Relaxed point defects in Li2BaSiSe4 (I-42m)

Each is one defect in a periodic cell, named by the atoms that it adds and removes. Nearby atoms may have rearranged, and its site needn't be the most stable one. Unless it was free, the lattice is the bulk crystal's, which may come from another functional.

One Se vacancy (Ba6Li12Se23Si6, charge +2), relaxed in r2SCAN:
47
Lattice="-6.9492 0 8.3778 -6.9492 0 -8.3778 -3.4746 -10.4238 -4.1889" pbc="T T T"
Se -9.078 -4.76 -7.085
Se -11.709 -9.055 -7.046
Li -13.978 -10.414 -6.252
Li -6.894 -3.555 -6.268
Li -6.852 -10.335 -6.208
Li -10.314 -6.839 -6.147
Se -8.228 -8.255 -5.515
Se -12.574 -5.707 -5.455
Se -5.555 -5.662 -5.462
Se -8.246 -1.313 -5.533
Si -13.934 -7.001 -4.159
Si -6.913 -6.961 -4.176
Ba -10.456 -3.503 -4.186
Ba -10.336 -10.386 -4.106
Si -7.328 -0.371 -3.8
Se -5.605 -8.319 -2.861
Se -8.258 -5.648 -2.893
Se -5.589 -1.286 -2.865
Se -12.672 -8.333 -2.799
Se -15.265 -5.719 -2.821
Li -3.736 -6.629 -2.478
Li -7.008 -10.396 -2.076
Li -10.452 -6.952 -2.087
Li -13.923 -3.491 -2.143
Li -7.004 -3.507 -2.03
Se -2.183 -2.147 -1.366
Se -9.092 -9.077 -1.299
Se -11.745 -4.76 -1.314
Se -4.849 -4.715 -1.301
Se -9.1 -2.078 -1.283
Ba -13.867 -6.906 0.018
Ba -6.964 -6.911 -0.005
Si -3.468 -3.451 -0.009
Si -10.435 -3.442 -0.005
Se -11.731 -9.1 1.262
Se -9.101 -4.748 1.293
Se -11.776 -2.119 1.309
Se -4.749 -2.15 1.335
Li -10.103 -0.258 1.744
Li -10.392 -6.951 2.026
Li -6.879 -3.514 2.049
Se -8.294 -8.279 2.879
Se -8.166 -1.385 2.864
Ba -10.377 -3.447 4.151
Si -6.923 -0.003 4.172
Se -5.621 -1.322 5.491
Ba -6.978 -0.03 8.246

One Ba vacancy (Ba5Li12Se24Si6, charge -2), relaxed in r2SCAN:
47
Lattice="-6.9492 0 8.3778 -6.9492 0 -8.3778 -3.4746 -10.4238 -4.1889" pbc="T T T"
Se -9.114 -9.076 -9.559
Se -9.106 -4.769 -7.089
Se -11.772 -9.134 -6.984
Li -6.967 -3.351 -6.4
Li -10.41 -6.963 -6.343
Li -6.818 -10.371 -6.204
Se -8.262 -8.24 -5.477
Se -12.558 -5.635 -5.54
Se -5.663 -5.601 -5.471
Se -8.258 -1.337 -5.388
Ba -10.427 -10.418 -4.193
Si -13.911 -6.952 -4.246
Ba -10.425 -3.461 -4.197
Ba -3.478 -3.438 -4.189
Si -6.935 -6.953 -4.138
Si -6.952 -0.003 -4.12
Se -5.596 -8.286 -2.908
Se -12.582 -8.236 -2.902
Se -15.172 -5.589 -2.916
Se -8.277 -5.623 -2.848
Se -5.595 -1.291 -2.795
Li -3.425 -7.052 -2.252
Li -14.016 -10.373 -2.184
Li -10.428 -6.957 -2.057
Li -6.933 -3.472 -2.104
Li -13.87 -3.358 -2
Li -10.55 -0.041 -1.985
Se -9.065 -9.144 -1.406
Se -11.74 -4.773 -1.29
Se -4.772 -4.845 -1.338
Se -9.102 -2.185 -1.269
Se -2.123 -2.139 -1.313
Si -3.457 -3.469 -0.076
Ba -6.952 -7.009 -0.003
Ba -13.898 -6.932 -0.003
Si -10.439 -3.47 0.065
Se -11.725 -9.071 1.177
Se -9.123 -4.842 1.337
Se -4.785 -2.177 1.259
Se -11.758 -2.13 1.307
Li -3.344 -0.045 1.959
Li -6.96 -3.472 2.081
Li -10.466 -7.051 2.224
Se -8.301 -1.294 2.791
Se -8.304 -8.285 2.907
Si -6.949 -0.001 4.108
Se -5.641 -1.334 5.381

One interstitial Se atom (Ba6Li12Se25Si6, charge -2), loosely relaxed in r2SCAN:
49
Lattice="-6.9492 0 8.3778 -6.9492 0 -8.3778 -3.4746 -10.4238 -4.1889" pbc="T T T"
Se -10.027 -8.268 -9.503
Se -7.777 -10.39 -8.729
Ba -7.156 -7.182 -8.569
Si -10.162 -10.348 -8.297
Se -9.112 -4.785 -7.121
Se -11.814 -9.293 -6.874
Li -10.478 -7.073 -6.751
Li -7.01 -3.481 -6.359
Se -8.426 -8.217 -5.601
Se -12.549 -5.634 -5.612
Se -5.69 -5.62 -5.531
Se -8.081 -1.263 -5.473
Si -13.938 -6.876 -4.298
Si -7.106 -6.926 -4.313
Ba -10.388 -3.454 -4.231
Ba -3.708 -3.137 -4.178
Ba -10.441 -10.405 -4.136
Ba -3.48 -10.298 -4.102
Se -5.806 -8.259 -3.048
Se -12.658 -8.247 -2.99
Se -8.367 -5.664 -2.894
Li -3.856 -6.568 -2.634
Se -6.024 -1.563 -2.46
Li -3.657 -0.051 -2.16
Li -10.481 -6.998 -2.128
Li -13.941 -3.468 -2.117
Li -10.485 -0.019 -2.067
Li -7.222 -3.597 -1.866
Se -11.834 -4.897 -1.404
Se -9.085 -9.116 -1.302
Se -4.892 -4.671 -1.289
Se -9.266 -2.179 -1.306
Se -2.154 -2.098 -1.301
Ba -6.787 -7.077 -0.053
Si -10.542 -3.575 -0.087
Si -10.418 -10.422 0.012
Si -3.473 -3.429 -0.006
Se -9.141 -4.822 1.211
Se -11.858 -2.245 1.18
Se -11.688 -9.081 1.325
Se -4.736 -2.124 1.364
Li -10.216 -0.227 1.698
Li -10.455 -6.895 1.991
Li -6.937 -3.538 2.044
Li -3.385 -0.028 2.144
Se -8.31 -8.218 2.808
Se -8.136 -1.389 2.837
Se -8.319 -5.485 5.298
Se -5.645 -1.322 5.524

One interstitial Ba atom (Ba7Li12Se24Si6, charge +2), loosely relaxed in r2SCAN:
49
Lattice="-6.9492 0 8.3778 -6.9492 0 -8.3778 -3.4746 -10.4238 -4.1889" pbc="T T T"
Se -9.027 -9.125 -9.731
Ba -6.957 -6.974 -8.389
Se -11.445 -9.015 -7.058
Se -9.042 -4.802 -7.051
Li -6.799 -3.565 -6.376
Li -10.274 -6.949 -6.209
Se -12.579 -5.711 -5.535
Se -7.977 -1.482 -5.458
Se -8.151 -8.438 -5.352
Se -5.574 -5.735 -5.448
Si -13.944 -7.038 -4.29
Ba -3.523 -10.384 -4.189
Ba -10.444 -3.708 -4.208
Ba -10.401 -0.029 -4.167
Si -6.749 -0.037 -4.172
Si -6.899 -6.998 -4.108
Li -7.18 -10.168 -3.492
Se -12.686 -8.457 -3.03
Se -15.253 -5.748 -2.957
Se -8.267 -5.677 -2.871
Se -5.492 -1.339 -2.817
Se -5.638 -8.301 -2.694
Li -6.939 -3.449 -2.258
Li -3.392 -0.06 -2.294
Li -10.564 -6.98 -2.195
Li -14.016 -3.595 -2.07
Li -3.47 -6.952 -1.971
Se -9.175 -2.133 -1.49
Se -9.329 -9.055 -1.371
Se -11.791 -4.818 -1.329
Se -4.78 -4.724 -1.259
Se -2.158 -2.132 -1.233
Li -10.446 -0.024 -0.548
Si -10.433 -3.462 -0.1
Ba -6.968 -6.713 -0.006
Ba -6.978 -0.147 -0.029
Si -3.448 -3.457 0.072
Se -11.685 -2.052 1.165
Se -11.795 -9.111 1.298
Se -9.125 -4.712 1.274
Se -4.688 -2.089 1.441
Li -10.413 -6.969 1.972
Li -6.923 -3.451 2.196
Li -10.445 -0.047 2.354
Se -8.253 -8.356 2.697
Se -8.361 -1.364 2.818
Si -7.106 -0.041 4.146
Ba -10.417 -3.54 4.194
Se -5.894 -1.466 5.472

One interstitial Si atom (Ba6Li12Se24Si7, charge +4), loosely relaxed in r2SCAN:
49
Lattice="-6.9492 0 8.3778 -6.9492 0 -8.3778 -3.4746 -10.4238 -4.1889" pbc="T T T"
Se -9.309 -9.088 -9.609
Ba -6.952 -7.051 -8.379
Se -12.27 -9.292 -7.135
Se -8.971 -4.749 -7.15
Li -6.669 -3.72 -6.655
Li -10.198 -6.826 -6.184
Se -8.227 -8.488 -5.455
Se -12.489 -5.779 -5.48
Se -5.624 -5.74 -5.509
Se -8.799 -1.141 -5.436
Ba -3.499 -10.249 -4.184
Si -13.878 -7.031 -4.184
Si -6.964 -7.021 -4.202
Ba -10.413 -3.746 -4.204
Ba -3.489 -3.512 -4.185
Si -10.415 0.001 -4.187
Si -7.124 -0.014 -4.188
Li -6.993 -10.393 -3.371
Se -5.817 -1.37 -2.977
Se -12.609 -8.482 -2.914
Se -8.35 -5.769 -2.907
Se -15.206 -5.734 -2.883
Se -12.033 -1.148 -2.946
Se -5.66 -8.243 -2.806
Li -3.452 -0.033 -2.385
Li -10.664 -6.803 -2.226
Li -6.996 -3.587 -2.215
Li -3.514 -6.88 -2.114
Li -14.127 -3.693 -1.84
Se -4.741 -4.717 -1.361
Se -9.124 -2.255 -1.378
Se -2.168 -2.001 -1.282
Se -8.565 -9.298 -1.243
Se -11.869 -4.736 -1.224
Li -10.448 -0.054 -0.766
Ba -6.954 -6.62 0.002
Si -10.451 -3.453 0.016
Si -3.428 -3.455 -0.019
Ba -6.958 -0.239 -0.014
Se -11.531 -9.091 1.223
Se -11.698 -1.959 1.25
Se -9.157 -4.705 1.392
Se -4.745 -2.223 1.359
Li -10.365 -6.893 2.113
Li -6.873 -3.579 2.195
Li -10.419 -0.029 2.4
Se -8.237 -8.271 2.824
Se -8.06 -1.384 2.974
Si -6.766 -0.024 4.189

Se in place of one Si atom (Ba6Li12Se25Si5, charge +2), relaxed in r2SCAN:
48
Lattice="-6.9492 0 8.3778 -6.9492 0 -8.3778 -3.4746 -10.4238 -4.1889" pbc="T T T"
Se -9.083 -9.04 -9.756
Se -10.433 -10.414 -8.383
Ba -6.907 -6.898 -8.325
Se -9.067 -4.68 -7.072
Se -11.781 -9.038 -7.005
Li -6.887 -10.321 -6.279
Li -6.842 -3.528 -6.314
Li -10.317 -6.859 -6.221
Se -8.324 -1.367 -5.552
Se -8.279 -8.283 -5.497
Se -12.562 -5.73 -5.503
Se -5.609 -5.663 -5.483
Si -13.9 -7.016 -4.18
Si -6.954 -6.963 -4.19
Ba -10.507 -3.533 -4.135
Se -5.623 -8.271 -2.872
Se -15.244 -5.718 -2.868
Se -8.292 -5.65 -2.905
Se -12.632 -8.31 -2.81
Se -5.577 -1.342 -2.822
Li -3.585 -6.852 -2.159
Li -7.008 -10.33 -2.125
Li -10.452 -6.957 -2.063
Li -13.925 -3.493 -2.084
Li -7.044 -3.534 -2.082
Li -10.488 -0.093 -2.076
Se -2.223 -2.121 -1.392
Se -9.116 -9.101 -1.295
Se -11.754 -4.781 -1.288
Se -4.835 -4.697 -1.299
Se -9.094 -2.147 -1.312
Ba -7.017 -6.895 -0.053
Si -10.425 -3.462 0.002
Si -3.481 -3.404 -0.004
Ba -6.956 -0.002 0.11
Se -11.723 -9.089 1.294
Se -9.099 -4.774 1.307
Se -11.746 -2.131 1.306
Se -4.737 -2.109 1.37
Li -10.394 -6.957 2.054
Li -6.919 -3.487 2.078
Li -10.355 -0.09 2.068
Se -8.213 -8.314 2.831
Se -8.25 -1.348 2.886
Ba -10.366 -3.53 4.136
Si -6.953 -0.012 4.187
Se -5.659 -1.346 5.502
Ba -6.963 -0.002 8.273

Li in place of one Ba atom (Ba5Li13Se24Si6, charge -1), relaxed in r2SCAN:
48
Lattice="-6.9492 0 8.3778 -6.9492 0 -8.3778 -3.4746 -10.4238 -4.1889" pbc="T T T"
Se -9.108 -9.096 -9.585
Ba -6.953 -6.955 -8.362
Se -9.093 -4.768 -7.064
Se -11.763 -9.118 -7.002
Li -6.963 -3.374 -6.354
Li -10.42 -6.956 -6.327
Li -6.938 -10.405 -6.246
Se -8.268 -8.242 -5.483
Se -12.584 -5.641 -5.522
Se -5.653 -5.61 -5.493
Se -8.263 -1.322 -5.418
Ba -10.429 -10.42 -4.191
Si -13.924 -6.962 -4.22
Si -6.918 -6.966 -4.158
Ba -10.419 -3.463 -4.183
Ba -3.496 -3.437 -4.204
Si -6.955 -0.002 -4.135
Se -12.594 -8.251 -2.885
Se -5.567 -8.32 -2.946
Se -15.209 -5.619 -2.901
Se -8.25 -5.644 -2.85
Se -5.622 -1.317 -2.812
Li -14.021 -10.387 -2.205
Li -3.437 -7.047 -2.209
Li -10.419 -6.954 -2.099
Li -6.936 -3.481 -2.096
Li -13.897 -3.473 -2.046
Li -10.469 -0.014 -2.014
Se -9.081 -9.139 -1.349
Se -11.738 -4.8 -1.31
Se -4.751 -4.808 -1.322
Se -9.105 -2.187 -1.292
Se -2.114 -2.125 -1.307
Ba -6.938 -6.99 -0.008
Si -10.459 -3.462 0.03
Si -3.447 -3.461 -0.024
Se -11.803 -2.108 1.249
Se -11.714 -9.12 1.306
Se -9.135 -4.806 1.326
Se -4.778 -2.162 1.292
Li -3.359 -0.027 1.993
Li -6.964 -3.48 2.067
Li -10.435 -6.982 2.209
Se -8.294 -1.296 2.832
Se -8.311 -8.302 2.904
Si -6.955 -0.005 4.143
Se -5.669 -1.319 5.49
Li -7.121 -0.175 7.444

Ba in place of one Li atom (Ba7Li11Se24Si6, charge +1), relaxed in r2SCAN:
48
Lattice="-6.9492 0 8.3778 -6.9492 0 -8.3778 -3.4746 -10.4238 -4.1889" pbc="T T T"
Se -8.727 -9.483 -9.684
Ba -10.416 -6.919 -9.729
Ba -6.956 -0.046 -8.375
Se -11.63 -9.011 -7.261
Se -9.219 -4.886 -7.219
Li -13.906 -10.354 -6.348
Li -6.987 -3.553 -6.338
Li -10.425 -6.967 -6.045
Se -8.275 -8.254 -5.599
Se -12.56 -5.66 -5.607
Se -5.625 -5.654 -5.483
Se -8.229 -1.367 -5.492
Si -7 -6.964 -4.238
Si -13.847 -6.939 -4.244
Ba -10.465 -3.476 -4.2
Ba -3.512 -3.414 -4.193
Si -6.84 -0.092 -4.221
Se -12.537 -8.284 -2.956
Se -15.05 -5.503 -2.953
Se -5.778 -8.368 -2.929
Se -8.315 -5.632 -2.947
Se -5.67 -1.349 -2.775
Li -7.202 -3.326 -2.256
Li -10.42 -6.968 -2.189
Li -13.825 -3.424 -2.054
Li -3.472 0 -2.13
Li -6.941 -10.419 -1.933
Se -11.695 -4.815 -1.369
Se -9.143 -9.108 -1.318
Se -2.188 -2.163 -1.314
Se -9.178 -2.076 -1.286
Se -5.197 -4.4 -1.204
Ba -13.689 -7.001 -0.015
Ba -7.161 -6.905 0.002
Si -10.447 -3.487 -0.019
Si -3.574 -3.358 0.023
Ba -6.893 -0.025 -0.001
Se -9.139 -4.753 1.344
Se -11.802 -2.236 1.28
Se -11.707 -9.14 1.36
Se -4.732 -2.061 1.461
Li -10.241 -0.218 1.805
Li -6.913 -3.472 2.037
Li -10.419 -6.948 2.148
Se -8.279 -8.255 2.9
Se -8.226 -1.364 2.885
Si -6.951 -0.015 4.194
Se -5.605 -1.295 5.507

Si in place of one Se atom (Ba6Li12Se23Si7, charge -2), relaxed in r2SCAN:
48
Lattice="-6.9492 0 8.3778 -6.9492 0 -8.3778 -3.4746 -10.4238 -4.1889" pbc="T T T"
Ba -10.389 -10.359 -12.379
Si -9.009 -9.027 -9.553
Si -10.372 -10.365 -8.418
Se -9.075 -4.752 -7.081
Se -11.867 -9.236 -6.991
Li -10.34 -7.145 -6.783
Li -7.157 -10.329 -6.743
Li -6.979 -3.408 -6.24
Se -12.528 -5.671 -5.605
Se -8.266 -8.255 -5.518
Se -5.648 -5.624 -5.469
Se -8.339 -1.361 -5.444
Ba -10.427 -10.421 -4.238
Si -6.972 -6.965 -4.174
Si -13.85 -6.913 -4.222
Ba -10.433 -3.506 -4.208
Ba -3.523 -3.444 -4.15
Se -12.508 -8.217 -2.923
Se -8.287 -5.645 -2.852
Se -5.63 -8.224 -2.835
Se -5.76 -1.454 -2.813
Li -3.345 -6.96 -2.063
Li -10.416 -6.943 -2.106
Li -13.907 -10.321 -2.041
Li -6.963 -3.538 -2.027
Li -13.914 -3.409 -2.042
Li -10.459 -0.034 -2.015
Se -9.096 -9.131 -1.319
Se -11.743 -4.778 -1.32
Se -4.76 -4.836 -1.285
Se -9.114 -2.202 -1.283
Se -2.192 -2.089 -1.31
Si -10.416 -10.418 0.025
Ba -6.928 -7.013 0.017
Ba -13.902 -6.95 -0.029
Si -10.437 -3.495 0.025
Si -3.467 -3.455 -0.01
Se -11.7 -9.092 1.344
Se -9.115 -4.825 1.33
Se -4.823 -2.176 1.308
Se -11.702 -2.151 1.353
Li -10.435 -6.942 2.148
Li -6.96 -3.511 2.121
Li -3.436 -0.041 2.079
Se -8.276 -8.232 2.903
Se -8.264 -1.306 2.9
Se -8.184 -5.511 5.413
Se -5.624 -1.313 5.528

Si in place of one Li atom (Ba6Li11Se24Si7, charge +3), relaxed in r2SCAN:
48
Lattice="-6.9492 0 8.3778 -6.9492 0 -8.3778 -3.4746 -10.4238 -4.1889" pbc="T T T"
Se -9.32 -8.804 -9.594
Si -10.635 -10.328 -8.315
Se -11.823 -9.035 -6.934
Se -8.983 -4.821 -6.94
Li -6.883 -10.406 -6.29
Li -10.407 -6.938 -6.169
Li -6.929 -3.37 -6.237
Se -5.573 -5.501 -5.535
Se -8.358 -1.215 -5.51
Se -8.097 -8.268 -5.328
Se -12.742 -5.641 -5.344
Si -13.961 -7.156 -4.204
Si -6.878 -6.736 -4.203
Ba -10.457 -3.513 -4.174
Se -5.609 -1.144 -3.019
Se -5.327 -8.044 -2.934
Se -12.636 -8.313 -2.807
Se -8.166 -5.55 -2.794
Li -7.081 -3.274 -2.257
Li -10.414 -6.932 -2.135
Si -3.469 -6.949 -2.089
Li -13.778 -3.356 -2.075
Li -10.449 -0.047 -2.099
Se -9.088 -9.103 -1.389
Se -2.141 -2.277 -1.377
Se -11.761 -4.795 -1.343
Se -9.135 -2.123 -1.304
Se -4.58 -5.12 -1.207
Si -10.455 -3.464 -0.025
Ba -6.914 -0.012 -0.012
Ba -7.077 -6.967 0.086
Ba -13.777 -6.939 0.09
Si -3.287 -3.579 0.06
Se -4.854 -2.389 1.154
Se -11.712 -9.145 1.283
Se -9.167 -4.784 1.309
Se -11.768 -2.111 1.275
Li -10.228 -0.145 1.873
Li -10.437 -6.959 2.126
Li -7.025 -3.54 2.058
Li -3.698 -0.264 2.184
Se -8.184 -1.352 2.818
Se -8.333 -8.388 2.855
Ba -10.423 -3.345 4.094
Si -6.916 -0.003 4.133
Se -8.56 -5.842 5.443
Se -5.588 -1.31 5.427
Ba -6.971 -0.108 8.288
